Relaxed surfaces of Tl5Nb4Se8 (R3m)

Miller indices refer to the conventional cell with roughly a = 6.9 Å, c = 62.0 Å. A slab's termination, or an adsorbate's site, needn't be the most stable one. Unless it was free, the lattice is the bulk crystal's, which may come from another functional.

A (0001) slab (8 Nb, 16 Se and 10 Tl atoms), relaxed in r2SCAN+rVV10 with the first 16 atoms held:
34
Lattice="6.9366 0 0 -3.4683 6.0073 0 0 0 35.2617" pbc="T T F"
Se 0 2.013 13.144
Se -1.725 5.001 13.144
Se 1.725 5.001 13.144
Se 3.468 2.002 13.207
Tl 0 2.017 16.088
Tl -1.722 4.999 16.088
Tl 1.722 4.999 16.088
Tl 3.468 2.002 16.185
Tl 0 0 19.032
Tl -1.725 3.009 19.145
Tl 1.725 3.009 19.145
Tl 0 5.997 19.145
Se 0 0 22.03
Se 3.468 0.015 22.114
Se 1.747 2.996 22.114
Se 5.19 2.996 22.114
Tl 0 0 7.694
Se 3.468 2.002 9.796
Se 0 2.035 9.867
Se -1.706 4.99 9.867
Se 1.706 4.99 9.867
Nb 0 0 11.515
Nb 3.468 0.065 11.517
Nb 1.79 2.971 11.517
Nb 5.146 2.971 11.517
Nb 1.667 0.962 23.739
Nb 5.27 0.962 23.739
Nb 0 4.005 23.732
Nb 3.468 4.083 23.739
Se 3.468 0.002 25.383
Se 1.736 3.003 25.383
Se 5.201 3.003 25.383
Se 0 0 25.474
Tl 3.468 2.002 27.616

A (0001) slab (8 Nb, 16 Se and 10 Tl atoms), relaxed in r2SCAN+rVV10:
34
Lattice="6.9366 0 0 -3.4683 6.0073 0 0 0 32.4177" pbc="T T F"
Tl 0 0 7.485
Tl 3.468 0 7.556
Tl -1.734 3.003 7.556
Tl 1.734 3.003 7.556
Se 0 0 10.403
Se 3.468 0.01 10.466
Se 1.743 2.998 10.466
Se 5.193 2.998 10.466
Nb 1.679 0.969 12.104
Nb 5.258 0.969 12.104
Nb 0 4.005 12.089
Nb 3.468 4.069 12.104
Se 3.468 0.007 13.739
Se 1.74 3 13.739
Se 5.196 3 13.739
Se 0 0 13.834
Tl 3.468 2.002 16.226
Tl 0 4.005 16.224
Se 0 0 18.615
Se 3.468 0.007 18.71
Se 1.74 3 18.71
Se 5.196 3 18.71
Nb 1.679 0.969 20.346
Nb 5.258 0.969 20.346
Nb 3.468 4.069 20.346
Nb 0 4.005 20.36
Se 0 0 22.046
Se 3.468 0.01 21.983
Se 1.743 2.998 21.983
Se 5.193 2.998 21.983
Tl -1.733 3.004 24.895
Tl 1.733 3.004 24.895
Tl 0 6.006 24.895
Tl 0 0 24.967
